Relaxed point defects in Co2Fe3Si3 (P63/mcm)

Each is one defect in a periodic cell, named by the atoms that it adds and removes. Nearby atoms may have rearranged, and its site needn't be the most stable one. Unless it was free, the lattice is the bulk crystal's, which may come from another functional.

One interstitial H atom (Co8Fe12HSi12, net moment 28.8 μB), relaxed in r2SCAN with the lattice free:
33
Lattice="-3.3034 -5.7217 0 6.6068 0 0 0 0 9.4111" pbc="T T T"
Co 0.008 -3.804 0.03
Co 3.311 -1.896 0.03
Fe -1.705 -5.711 1.212
Si 0.675 -5.711 1.202
Fe 2.515 -4.333 1.212
Si -1.978 -3.428 1.202
Si 1.326 -2.272 1.202
Fe -0.788 -1.367 1.212
Co 0.008 -3.804 2.382
Co 3.311 -1.896 2.382
Si -0.643 -5.711 3.545
Si 1.985 -3.414 3.545
Si -1.319 -2.286 3.545
Fe 1.723 -5.711 3.567
Fe -2.502 -4.335 3.567
Fe 0.802 -1.365 3.567
H -3.296 -5.711 4.735
Co 0.008 -3.804 4.735
Co 3.311 -1.896 4.735
Fe -1.708 -5.711 5.903
Si 0.659 -5.711 5.926
Fe 2.517 -4.335 5.903
Si -1.97 -3.414 5.926
Si 1.334 -2.286 5.926
Fe -0.787 -1.365 5.903
Co 0.008 -3.804 7.089
Co 3.311 -1.896 7.089
Si -0.66 -5.711 8.269
Fe 1.72 -5.711 8.259
Fe -2.5 -4.333 8.259
Si 1.993 -3.428 8.269
Si -1.311 -2.272 8.269
Fe 0.803 -1.367 8.259
